Relaxed structures from a DFT study of interstitial H in amorphous Ga-Zn oxide (Ga:Zn = 2:1)

They can include metastable forms and reference structures, such as a clean host or a free molecule. Learned potentials proposed many of the starting structures, and made any amorphous part.

A periodic cell (Ga48HO96Zn24, charge -1), relaxed in r2SCAN:
169
Lattice="12.7739 0 0 0 12.7739 0 0 0 12.7739" pbc="T T T"
Ga 8.863 1.661 0.07
O 4.832 4.106 0.092
Ga 0.841 4.51 0.121
O 7.267 4.977 0.317
Ga 4.655 11.688 0.338
Ga 9.047 11.469 0.532
O 2.818 11.75 0.502
Ga 3.622 5.424 0.644
Ga 4.147 8.514 0.716
O 10.834 7.898 1.036
O 0.036 10.061 1.055
Ga 1.927 10.185 1.084
O 9.779 0.253 1.218
O 12.659 0.842 1.197
Ga 7.06 8.971 1.246
Ga 11.497 6.206 1.305
O 7.676 2.391 1.386
Zn 1.871 0.425 1.483
Ga 6.147 3.794 1.472
O 2.156 4.445 1.51
O 7.67 10.701 1.469
O 12.54 3.942 1.822
Zn 8.296 5.824 1.777
O 5.279 12.393 1.914
Zn 2.744 2.588 2.025
O 10.087 5.168 1.99
O 8.211 7.762 2.086
O 5.54 8.356 2.094
O 2.984 8.967 2.248
Ga 11.215 0.708 2.294
O 4.129 5.931 2.436
Ga 9.813 8.462 2.513
O 10.35 10.189 2.47
O 4.836 2.942 2.595
O 12.718 6.494 2.663
O 1.329 11.48 2.677
Ga 12.264 10.659 2.777
Ga 11.024 3.83 2.872
O 6.818 5.072 2.862
Ga 8.386 1.794 3.02
O 10.257 2.17 3.01
Zn 4.535 1.073 3.068
Ga 0.934 4.721 3.139
Ga 6.546 11.834 3.149
Zn 2.937 7.268 3.274
Zn 5.954 6.856 3.394
O 8.152 12.757 3.45
Zn 4.592 9.448 3.594
O 11.47 12.199 3.56
Zn 4.035 4.445 3.704
Zn 9.589 11.474 3.811
O 2.221 3.395 3.851
O 10.27 7.449 4.034
O 12.68 9.249 4.026
O 6.295 10.26 3.989
Ga 12.136 7.425 4.135
O 1.886 5.985 4.228
Ga 2.149 11.889 4.25
O 12.046 4.259 4.365
O 5.58 0.195 4.489
O 7.618 2.536 4.474
O 2.858 0.76 4.709
Zn 7.131 4.373 4.671
O 4.433 7.608 4.651
O 3.43 10.627 4.671
O 7.305 7.492 4.838
Zn 7.409 9.393 5.227
O 5.17 4.588 5.296
Ga 8.944 6.865 5.305
O 9.112 10.347 5.293
Ga 1.992 2.383 5.356
Zn 7.106 0.956 5.46
O 0.802 11.588 5.511
O 8.762 5.047 5.616
O 0.273 1.79 5.788
Ga 0.272 9.809 5.761
Ga 1.275 5.907 5.947
O 12.585 7.057 5.88
Zn 4.344 0.325 6.074
Ga 12.029 3.466 6.062
O 10.306 2.62 6.357
Ga 4.341 7.06 6.378
Ga 3.337 10.19 6.431
Ga 12.694 0.124 6.455
O 1.04 4.183 6.471
O 8.282 0.027 6.648
Ga 4.97 3.284 6.557
O 1.768 9.222 6.611
O 10.909 12.531 6.588
O 3.248 2.654 6.702
Ga 10.183 10.818 6.693
O 9.495 7.73 6.845
O 11.617 9.703 6.832
O 5.727 1.566 6.875
O 2.638 6.57 7.014
Ga 9.661 1.098 7.203
Ga 9.413 4.179 7.162
O 4.166 8.796 7.292
O 3.459 11.805 7.271
O 11.286 4.656 7.449
Zn 11.42 7.747 7.414
O 6.89 9.614 7.373
O 5.67 6.796 7.723
O 6.027 3.849 7.919
Zn 7.539 11.543 7.942
Ga 8.485 8.745 7.97
Zn 2.281 3.587 8.123
Ga 2.019 8.071 8.091
O 8.466 2.544 8.206
O 0.459 12.534 8.194
O 9.237 10.424 8.286
O 8.444 5.267 8.44
Ga 5.671 8.58 8.387
Ga 6.575 2.012 8.569
Ga 6.571 5.421 8.599
O 0.239 8.115 8.65
Ga 2.227 11.981 8.689
O 0.688 2.829 8.874
O 10.323 0.889 9.043
Ga 12.248 4.16 9.001
O 6.994 0.192 9.119
O 10.697 7.19 9.31
O 7.814 7.82 9.394
O 2.026 10.271 9.387
O 3.326 4.513 9.472
Ga 11.889 12.745 9.523
O 2.722 0.637 9.606
Ga 9.101 6.471 9.715
O 2.72 7.497 9.698
Zn 0.136 9.861 9.722
Ga 9.517 2.4 9.771
O 0.428 5.588 9.8
O 11.427 11.021 9.836
O 10.804 3.656 10.006
O 5.111 9.127 10.02
O 5.626 2.285 10.109
Ga 12.311 7.164 10.172
Ga 2.307 5.792 10.264
Zn 9.627 10.583 10.352
Zn 1.446 1.925 10.465
O 6.386 5.263 10.469
Zn 4.287 0.97 10.581
O 7.608 10.663 10.607
Zn 3.14 9.167 10.654
Zn 4.574 3.754 10.854
Ga 6.995 12.431 10.858
O 12.647 0.679 10.994
O 8.313 2.654 11.178
O 9.214 5.538 11.289
O 12.422 8.605 11.286
Ga 6.413 9.437 11.261
Ga 7.767 4.399 11.413
O 3.163 2.352 11.505
O 5.32 12.476 11.594
Zn 10.765 4.351 11.831
O 0.47 3.071 11.882
O 8.343 0.04 12.036
O 2.213 5.53 12.064
Zn 6.216 6.468 12.136
O 7.186 8.159 12.307
O 10.069 10.32 12.279
Ga 12.162 1.713 12.431
H 3.113 2.353 12.468
O 12.1 5.629 12.455
O 2.653 9.12 12.481
O 4.446 6.934 12.606
O 10.511 2.539 12.654
Ga 11.529 9.262 12.74
O 5.295 9.956 12.769

A periodic cell (Ga48HO96Zn24, charge -1), relaxed in HSE06:
169
Lattice="12.7739 0 0 0 12.7739 0 0 0 12.7739" pbc="T T T"
Ga 8.862 1.659 0.059
O 4.839 4.124 0.081
Ga 0.84 4.506 0.134
O 7.274 4.966 0.301
Ga 4.659 11.679 0.337
Ga 9.037 11.47 0.514
O 2.827 11.728 0.518
Ga 3.619 5.421 0.647
Ga 4.157 8.512 0.721
O 10.841 7.886 1.035
O 0.046 10.047 1.065
Ga 1.935 10.166 1.09
O 9.77 0.246 1.209
O 12.651 0.833 1.188
Ga 7.072 8.951 1.238
Ga 11.499 6.196 1.319
O 7.683 2.382 1.375
Zn 1.861 0.399 1.483
Ga 6.154 3.795 1.455
O 2.154 4.455 1.519
O 7.688 10.673 1.451
O 12.553 3.934 1.842
Zn 8.306 5.804 1.764
O 5.299 12.383 1.902
Zn 2.717 2.595 2.034
O 10.097 5.154 2.002
O 8.225 7.745 2.068
O 5.552 8.356 2.092
O 2.996 8.959 2.25
Ga 11.211 0.693 2.279
O 4.131 5.921 2.439
Ga 9.819 8.443 2.509
O 10.369 10.158 2.487
O 4.845 2.933 2.56
O 12.707 6.489 2.675
O 1.331 11.467 2.69
O 6.822 5.065 2.844
Ga 12.271 10.644 2.785
Ga 11.034 3.817 2.88
Zn 4.561 1.073 3.029
Ga 8.4 1.772 2.998
O 10.265 2.159 2.991
Ga 0.934 4.723 3.152
Ga 6.538 11.837 3.162
Zn 2.95 7.251 3.279
Zn 5.965 6.857 3.39
O 8.151 12.741 3.43
O 11.467 12.187 3.54
Zn 4.585 9.445 3.603
Zn 4.062 4.42 3.687
Zn 9.589 11.457 3.796
O 2.225 3.404 3.865
O 10.274 7.444 4.035
O 12.693 9.244 4.038
O 6.282 10.268 3.994
Ga 12.137 7.427 4.142
O 1.863 5.997 4.232
Ga 2.142 11.886 4.26
O 12.047 4.248 4.373
O 5.578 0.207 4.481
O 7.652 2.519 4.453
Zn 7.151 4.349 4.646
O 2.844 0.755 4.724
O 4.434 7.602 4.658
O 3.42 10.629 4.691
O 7.319 7.501 4.823
Zn 7.407 9.4 5.222
O 5.205 4.524 5.265
Ga 8.945 6.864 5.3
O 9.104 10.366 5.302
Ga 1.996 2.378 5.357
Zn 7.104 0.967 5.454
O 0.792 11.592 5.515
O 8.765 5.052 5.613
O 0.281 1.8 5.81
Ga 0.275 9.814 5.768
Ga 1.27 5.915 5.95
O 12.584 7.063 5.885
Zn 4.338 0.329 6.069
Ga 12.034 3.473 6.07
O 10.31 2.629 6.37
Ga 4.324 7.111 6.394
Ga 12.693 0.131 6.46
O 1.031 4.204 6.487
Ga 3.331 10.206 6.451
Ga 4.973 3.275 6.556
O 1.765 9.246 6.644
O 10.911 12.538 6.594
O 8.283 0.048 6.652
O 3.246 2.674 6.698
Ga 10.182 10.829 6.692
O 9.484 7.738 6.835
O 11.608 9.711 6.814
O 5.726 1.563 6.876
O 2.626 6.603 7.009
Ga 9.665 1.107 7.204
Ga 9.416 4.188 7.155
O 4.188 8.824 7.29
O 3.451 11.818 7.282
Zn 11.406 7.764 7.404
O 6.896 9.618 7.375
O 11.284 4.654 7.456
O 5.656 6.801 7.721
O 6.013 3.848 7.923
Zn 7.547 11.554 7.936
Ga 8.487 8.754 7.962
Zn 2.28 3.601 8.122
Ga 1.985 8.071 8.1
O 8.461 2.549 8.211
O 0.458 12.548 8.197
O 9.239 10.427 8.283
O 8.436 5.272 8.422
Ga 5.688 8.582 8.391
Ga 6.575 2.009 8.569
Ga 6.564 5.421 8.584
O 0.216 8.137 8.652
Ga 2.221 11.993 8.699
O 0.695 2.855 8.892
O 10.326 0.904 9.037
Ga 12.248 4.171 9.006
O 6.986 0.187 9.123
O 10.675 7.207 9.306
O 7.806 7.821 9.371
O 2.018 10.296 9.414
O 3.306 4.533 9.484
Ga 11.885 12.756 9.52
O 2.721 0.636 9.619
Ga 9.087 6.472 9.7
O 2.69 7.506 9.699
Ga 9.519 2.409 9.764
O 0.408 5.611 9.808
Zn 0.136 9.877 9.754
O 11.424 11.037 9.836
O 10.807 3.657 10.003
O 5.118 9.121 10.019
O 5.623 2.285 10.101
Ga 12.289 7.184 10.157
Ga 2.287 5.803 10.28
Zn 9.633 10.58 10.359
Zn 1.446 1.927 10.472
O 6.399 5.268 10.453
Zn 4.292 0.968 10.587
O 7.608 10.66 10.622
Zn 3.141 9.172 10.653
Zn 4.56 3.748 10.844
Ga 6.991 12.423 10.857
O 12.64 0.686 10.989
O 8.32 2.659 11.17
O 9.211 5.533 11.264
O 12.405 8.604 11.29
Ga 6.408 9.437 11.266
Ga 7.767 4.398 11.397
O 3.171 2.345 11.516
O 5.322 12.467 11.596
Zn 10.761 4.348 11.826
O 0.482 3.061 11.907
O 8.339 0.041 12.028
O 2.206 5.53 12.074
Zn 6.203 6.455 12.125
O 7.17 8.15 12.3
O 10.082 10.324 12.286
Ga 12.162 1.709 12.429
H 3.131 2.345 12.474
O 12.096 5.605 12.48
O 2.664 9.116 12.487
O 10.509 2.525 12.637
O 4.442 6.93 12.62
Ga 11.531 9.259 12.754
O 5.293 9.952 12.766

A periodic cell (Ga48HO96Zn24, charge -1), relaxed in r2SCAN:
169
Lattice="12.7739 0 0 0 12.7739 0 0 0 12.7739" pbc="T T T"
O 4.756 4.038 0.043
Ga 8.909 1.66 0.052
Ga 0.855 4.553 0.144
O 7.254 4.983 0.276
Ga 4.705 11.617 0.284
Ga 9.064 11.477 0.501
Ga 3.634 5.487 0.627
O 2.894 11.637 0.559
Ga 4.17 8.508 0.709
Zn 3.404 2.715 0.971
O 10.748 7.904 0.961
O 0.02 9.991 1.025
Ga 1.915 10.129 1.107
O 9.886 0.24 1.152
O 0.036 0.944 1.25
Ga 7.068 8.982 1.209
Zn 2.131 0.543 1.273
Ga 11.504 6.263 1.268
O 7.768 2.424 1.373
Ga 6.286 3.803 1.467
O 2.245 4.361 1.467
O 7.744 10.668 1.467
Zn 8.341 5.842 1.75
O 5.482 12.435 1.724
O 12.602 3.95 1.796
O 10.114 5.152 1.894
O 8.185 7.752 2.08
O 5.555 8.37 2.087
Ga 11.312 0.689 2.276
O 2.996 8.909 2.254
O 4.954 2.916 2.417
O 4.161 5.877 2.431
Ga 9.792 8.451 2.491
O 10.359 10.162 2.466
O 12.705 6.541 2.614
Zn 4.393 1.01 2.674
O 1.286 11.317 2.664
Ga 11.048 3.834 2.796
O 6.881 5.091 2.838
Ga 12.252 10.592 2.761
Ga 8.451 1.794 3.01
O 10.318 2.154 2.966
Ga 1.053 4.543 3.11
Ga 6.509 11.905 3.148
Zn 2.932 7.198 3.253
Zn 5.952 6.85 3.362
O 8.152 12.766 3.428
O 11.481 12.17 3.535
Zn 4.013 4.251 3.59
Zn 4.557 9.45 3.605
Zn 9.587 11.474 3.765
H 2.669 1.294 3.996
O 2.247 3.317 3.983
O 10.237 7.419 4.011
O 6.225 10.347 4.009
Ga 12.113 7.389 4.112
O 12.647 9.214 4.051
O 1.841 5.929 4.177
Ga 2.059 11.802 4.202
O 5.439 0.335 4.349
O 12.008 4.247 4.319
O 7.652 2.537 4.441
Zn 7.123 4.354 4.64
O 4.415 7.609 4.616
O 3.412 10.661 4.711
O 2.566 0.748 4.813
O 7.271 7.531 4.825
O 5.165 4.482 5.205
Zn 7.388 9.433 5.172
Ga 8.904 6.884 5.292
O 9.097 10.364 5.264
Zn 7.029 0.99 5.401
O 0.759 11.569 5.529
O 8.696 5.074 5.632
Ga 1.791 2.752 5.661
Ga 0.24 9.785 5.774
O 0.163 1.843 5.866
Ga 1.243 5.898 5.902
O 12.57 7.063 5.876
Zn 4.305 0.379 5.986
Ga 11.859 3.474 6.002
O 10.162 2.623 6.284
Ga 4.322 7.122 6.348
Ga 12.683 0.138 6.463
Ga 4.943 3.296 6.55
O 0.888 4.219 6.472
Ga 3.283 10.267 6.487
O 8.217 0.051 6.6
O 10.889 12.538 6.589
O 1.743 9.264 6.673
Ga 10.168 10.826 6.667
O 3.232 2.637 6.804
O 9.463 7.742 6.834
O 11.582 9.697 6.84
O 5.706 1.584 6.867
O 2.627 6.57 6.947
Ga 9.611 1.093 7.168
Ga 9.334 4.17 7.162
O 4.15 8.839 7.27
O 3.433 11.915 7.27
O 11.219 4.603 7.444
Zn 11.399 7.76 7.406
O 6.868 9.643 7.36
O 5.642 6.818 7.699
Ga 8.46 8.775 7.945
Zn 7.517 11.575 7.921
O 5.919 3.865 7.986
Ga 1.995 7.996 8.051
O 8.407 2.578 8.214
O 0.493 12.63 8.214
O 9.216 10.453 8.259
O 8.415 5.289 8.44
Ga 5.649 8.612 8.361
Ga 6.509 2.01 8.604
Zn 2.593 2.916 8.621
Ga 6.562 5.451 8.562
O 0.255 8.168 8.654
Ga 2.273 12.182 8.742
Ga 12.311 4.125 8.941
O 10.318 0.928 9.003
O 0.718 2.77 8.978
O 7.007 0.232 9.115
O 10.719 7.186 9.268
O 7.818 7.841 9.383
Ga 11.893 0.036 9.522
O 2.817 0.979 9.502
O 2.063 10.512 9.532
Ga 9.524 2.438 9.733
O 3.325 4.388 9.676
O 0.445 5.603 9.739
Ga 9.116 6.501 9.689
O 2.736 7.483 9.663
Zn 0.189 9.931 9.724
O 11.446 11.069 9.768
O 10.824 3.681 9.96
O 5.117 9.109 10.013
Ga 12.328 7.179 10.148
O 5.554 2.27 10.182
Ga 2.291 5.772 10.263
Zn 9.653 10.621 10.301
O 6.411 5.271 10.458
Zn 3.13 9.198 10.633
O 7.621 10.691 10.562
Zn 1.421 1.89 10.729
Zn 4.813 3.926 10.82
Ga 6.969 12.441 10.844
Zn 4.17 1.113 10.937
O 12.602 0.669 11.062
O 8.33 2.666 11.156
O 12.42 8.633 11.242
Ga 6.468 9.424 11.204
O 9.251 5.573 11.267
Ga 7.841 4.418 11.392
O 5.261 12.388 11.488
Zn 10.857 4.362 11.777
O 0.378 3.171 11.86
O 8.296 0.057 12.056
O 2.2 5.614 12.087
Zn 6.295 6.526 12.104
O 2.808 1.657 12.229
O 10.081 10.351 12.219
O 7.274 8.173 12.266
O 12.129 5.683 12.429
Ga 12.174 1.749 12.497
O 2.678 9.078 12.477
O 4.52 6.927 12.593
O 10.526 2.577 12.655
Ga 11.507 9.26 12.696
O 5.368 9.9 12.743

A periodic cell (Ga48HO96Zn24, charge -1), relaxed in HSE06:
169
Lattice="12.7739 0 0 0 12.7739 0 0 0 12.7739" pbc="T T T"
Ga 8.907 1.656 0.046
O 4.761 4.049 0.034
Ga 0.854 4.549 0.154
O 7.257 4.973 0.264
Ga 4.707 11.615 0.3
Ga 9.061 11.476 0.477
Ga 3.634 5.481 0.626
O 2.897 11.62 0.562
Ga 4.174 8.507 0.709
Zn 3.409 2.72 0.954
O 10.75 7.894 0.953
O 0.026 9.979 1.031
Ga 1.919 10.117 1.109
O 9.868 0.234 1.151
O 0.017 0.935 1.241
Ga 7.078 8.964 1.198
Zn 2.123 0.526 1.273
Ga 11.508 6.258 1.283
O 7.772 2.414 1.365
O 7.768 10.635 1.427
Ga 6.292 3.798 1.455
O 2.247 4.356 1.466
Zn 8.35 5.821 1.741
O 5.479 12.411 1.749
O 12.613 3.953 1.817
O 10.126 5.145 1.914
O 8.194 7.734 2.061
O 5.564 8.369 2.078
Ga 11.301 0.678 2.264
O 3.006 8.901 2.251
O 4.966 2.905 2.392
O 4.161 5.865 2.427
Ga 9.793 8.434 2.479
O 10.372 10.134 2.479
O 12.695 6.561 2.623
Zn 4.387 1.005 2.678
O 1.286 11.301 2.67
Ga 11.059 3.825 2.807
O 6.883 5.081 2.825
Ga 12.256 10.581 2.765
Ga 8.457 1.772 2.995
O 10.319 2.148 2.95
Ga 1.072 4.52 3.116
Ga 6.481 11.924 3.198
Zn 2.942 7.182 3.252
Zn 5.96 6.852 3.353
O 8.142 12.752 3.418
O 11.473 12.159 3.515
Zn 4.038 4.231 3.578
Zn 4.551 9.445 3.606
Zn 9.58 11.455 3.748
H 2.64 1.308 4.014
O 2.26 3.308 3.995
O 10.235 7.421 4.011
O 6.215 10.347 4.014
Ga 12.107 7.402 4.115
O 12.655 9.217 4.064
O 1.83 5.919 4.168
Ga 2.058 11.806 4.199
O 12.015 4.223 4.328
O 5.441 0.343 4.378
O 7.678 2.525 4.427
Zn 7.142 4.338 4.623
O 4.415 7.602 4.617
O 3.4 10.662 4.718
O 2.561 0.746 4.817
O 7.281 7.535 4.813
O 5.188 4.44 5.19
Zn 7.386 9.437 5.171
Ga 8.905 6.884 5.288
O 9.087 10.381 5.274
Zn 7.033 1.013 5.417
O 0.757 11.578 5.527
O 8.7 5.077 5.632
Ga 1.793 2.764 5.673
Ga 0.246 9.798 5.777
O 0.173 1.85 5.89
Ga 1.239 5.901 5.89
O 12.569 7.061 5.872
Zn 4.292 0.4 6.008
Ga 11.864 3.471 6.012
O 10.166 2.628 6.298
Ga 4.311 7.155 6.354
Ga 12.686 0.142 6.466
O 0.894 4.228 6.471
Ga 3.278 10.28 6.491
O 8.222 0.068 6.614
Ga 4.949 3.3 6.559
O 10.895 12.541 6.596
O 1.74 9.284 6.695
Ga 10.166 10.834 6.666
O 3.238 2.645 6.806
O 9.455 7.751 6.823
O 11.577 9.704 6.82
O 5.709 1.595 6.88
O 2.615 6.597 6.93
Ga 9.62 1.098 7.174
Ga 9.34 4.175 7.159
O 4.164 8.861 7.257
O 3.427 11.918 7.28
Zn 11.39 7.774 7.393
O 6.871 9.645 7.366
O 11.226 4.592 7.451
O 5.632 6.828 7.697
Ga 8.46 8.778 7.941
Zn 7.524 11.583 7.924
O 5.915 3.877 7.99
Ga 1.97 7.995 8.049
O 8.405 2.586 8.223
O 0.492 12.641 8.215
O 9.217 10.45 8.256
O 8.413 5.294 8.427
Ga 5.651 8.619 8.359
Ga 6.514 2.013 8.611
Zn 2.598 2.925 8.626
Ga 6.563 5.462 8.553
O 0.24 8.183 8.649
Ga 2.267 12.189 8.748
O 10.324 0.943 9.002
O 0.728 2.793 8.995
Ga 12.312 4.133 8.953
O 6.996 0.23 9.122
O 10.708 7.194 9.259
O 7.817 7.833 9.364
Ga 11.892 0.043 9.519
O 2.817 0.981 9.499
O 2.057 10.533 9.553
Ga 9.526 2.446 9.732
O 3.315 4.407 9.681
O 0.433 5.62 9.748
Ga 9.112 6.5 9.678
O 2.712 7.489 9.657
Zn 0.187 9.943 9.743
O 11.444 11.082 9.761
O 10.827 3.682 9.961
O 5.119 9.111 10.008
Ga 12.315 7.197 10.128
O 5.547 2.275 10.174
Ga 2.279 5.78 10.274
Zn 9.658 10.617 10.303
O 6.418 5.272 10.447
Zn 3.125 9.201 10.634
O 7.616 10.688 10.572
Zn 1.423 1.886 10.74
Zn 4.813 3.934 10.805
Ga 6.969 12.437 10.847
Zn 4.173 1.101 10.931
O 12.598 0.674 11.056
O 8.334 2.673 11.151
O 9.249 5.568 11.248
O 12.409 8.63 11.24
Ga 6.453 9.433 11.211
Ga 7.841 4.419 11.381
O 5.275 12.398 11.516
Zn 10.858 4.359 11.779
O 0.378 3.165 11.879
O 8.307 0.059 12.038
O 2.195 5.609 12.093
Zn 6.282 6.516 12.096
O 2.815 1.652 12.225
O 10.102 10.356 12.216
O 7.251 8.167 12.252
Ga 12.169 1.744 12.491
O 12.127 5.664 12.456
O 2.679 9.07 12.481
O 10.521 2.563 12.64
O 4.514 6.924 12.602
Ga 11.512 9.254 12.703
O 5.356 9.901 12.738

A periodic cell (Ga48HO96Zn24, charge -1), relaxed in r2SCAN:
169
Lattice="12.7739 0 0 0 12.7739 0 0 0 12.7739" pbc="T T T"
O 5.252 9.98 0.036
Ga 8.881 1.676 0.083
Zn 3.589 2.423 0.09
Ga 0.934 4.588 0.088
O 7.138 4.977 0.339
Ga 4.644 11.732 0.369
Ga 9.025 11.482 0.477
O 2.796 11.678 0.536
O 4.705 3.939 0.568
Ga 3.65 5.467 0.764
Ga 4.155 8.524 0.77
O 10.8 7.893 0.941
O 0.026 10.042 1.07
Ga 1.917 10.097 1.108
O 9.761 0.256 1.211
O 12.635 0.84 1.228
Ga 11.515 6.225 1.236
Ga 7.06 8.98 1.254
Zn 1.68 0.224 1.397
O 7.743 2.42 1.438
O 7.682 10.688 1.395
O 1.965 5.201 1.514
Ga 6.212 3.793 1.706
Zn 8.339 5.848 1.663
O 12.616 3.89 1.788
O 10.113 5.103 1.817
O 2.855 1.713 1.85
O 5.219 12.482 1.953
O 8.213 7.749 2.057
O 5.551 8.383 2.127
Ga 11.192 0.669 2.315
O 2.985 8.957 2.294
H 2.448 2.401 2.442
Ga 9.822 8.436 2.463
O 10.333 10.163 2.453
O 4.262 5.925 2.586
O 12.59 6.51 2.673
O 1.278 11.456 2.711
Ga 11.079 3.814 2.788
Ga 12.225 10.629 2.792
O 6.982 5.144 2.927
Ga 8.436 1.732 3.035
O 10.296 2.159 2.995
Zn 4.457 1.234 3.094
O 5.291 2.975 3.128
Ga 0.944 4.829 3.078
Zn 2.984 7.241 3.337
Ga 6.394 11.943 3.275
Zn 5.958 6.882 3.434
O 8.092 12.726 3.45
O 11.409 12.161 3.573
O 2.192 3.48 3.74
Zn 4.013 4.347 3.691
Zn 4.549 9.458 3.674
Zn 9.509 11.413 3.777
O 10.247 7.468 4.019
O 12.632 9.248 4.045
O 6.25 10.309 4.002
O 1.754 6.117 4.247
Ga 12.118 7.417 4.173
O 11.982 4.285 4.338
Ga 2.108 11.917 4.266
Zn 7.536 4.304 4.508
O 5.51 0.282 4.589
O 2.781 0.823 4.583
O 7.878 2.485 4.588
O 4.43 7.692 4.735
O 3.414 10.706 4.717
O 7.301 7.527 4.863
Ga 1.944 2.449 5.223
Zn 7.352 9.422 5.23
Ga 8.959 6.944 5.305
O 9.055 10.37 5.328
Zn 7.064 1.003 5.507
O 4.759 4.9 5.533
O 0.747 11.644 5.52
O 8.838 5.121 5.655
O 0.25 1.812 5.754
Ga 0.209 9.865 5.758
O 12.512 7.045 5.928
Ga 12.016 3.48 6.012
Ga 1.238 5.943 5.976
Zn 4.217 0.555 6.113
Ga 4.379 6.638 6.232
O 10.314 2.639 6.432
O 1.048 4.17 6.391
Ga 12.678 0.172 6.501
Ga 3.227 10.325 6.486
O 3.26 2.561 6.595
O 1.692 9.292 6.584
O 8.242 0.045 6.692
Ga 4.912 3.471 6.682
Ga 10.129 10.836 6.728
O 10.89 12.547 6.673
O 11.568 9.738 6.843
O 5.76 1.785 6.891
O 9.481 7.748 6.879
O 2.638 6.585 6.989
Ga 9.486 4.218 7.162
Ga 9.629 1.111 7.251
O 3.363 11.984 7.279
O 11.336 4.704 7.422
Zn 11.429 7.811 7.442
O 6.81 9.608 7.411
O 3.902 8.984 7.518
O 5.613 6.905 7.674
Zn 7.491 11.499 7.928
Zn 2.139 3.438 7.975
Ga 2.147 8.111 8.027
Ga 8.386 8.692 7.983
O 5.926 4.114 8.065
O 8.431 2.522 8.245
O 0.486 12.667 8.247
Ga 5.468 8.66 8.347
O 9.172 10.363 8.312
O 8.548 5.194 8.484
Ga 6.629 1.913 8.568
Ga 6.736 5.718 8.582
O 0.326 8.201 8.633
Ga 2.27 12.17 8.799
O 0.587 2.836 8.893
Ga 12.22 4.23 9.001
O 6.953 0.126 9.113
O 10.307 0.946 9.094
O 3.213 4.516 9.159
O 10.764 7.213 9.338
O 7.777 7.558 9.305
Ga 11.873 0.024 9.54
O 2.042 10.496 9.554
O 2.8 0.889 9.655
Ga 9.226 6.406 9.747
O 2.703 7.504 9.719
Zn 0.181 9.949 9.692
Ga 9.509 2.464 9.8
O 0.451 5.616 9.786
O 11.42 11.061 9.768
Zn 4.843 3.949 9.893
O 10.777 3.755 10.03
O 5.666 2.276 10.082
Ga 12.425 7.245 10.131
O 5.088 9.093 10.07
Ga 2.344 5.764 10.177
Zn 9.633 10.602 10.324
Zn 1.405 1.949 10.456
O 6.35 5.303 10.456
O 7.602 10.65 10.637
Zn 3.1 9.204 10.673
Ga 6.956 12.41 10.867
O 12.628 0.725 11.023
Zn 4.208 1.236 10.955
O 8.319 2.699 11.223
O 12.474 8.666 11.268
Ga 6.354 9.489 11.307
O 9.157 5.557 11.367
Ga 7.693 4.409 11.455
O 5.273 12.432 11.561
Zn 10.704 4.395 11.896
O 2.467 5.183 11.881
O 8.325 0.077 12.013
O 0.793 2.945 12.059
Zn 6.195 6.521 12.117
O 10.108 10.374 12.236
O 7.159 8.182 12.299
O 12.159 5.609 12.402
Ga 12.215 1.771 12.476
O 2.639 9.041 12.512
O 10.552 2.556 12.638
O 4.444 6.914 12.69
Ga 11.536 9.286 12.706
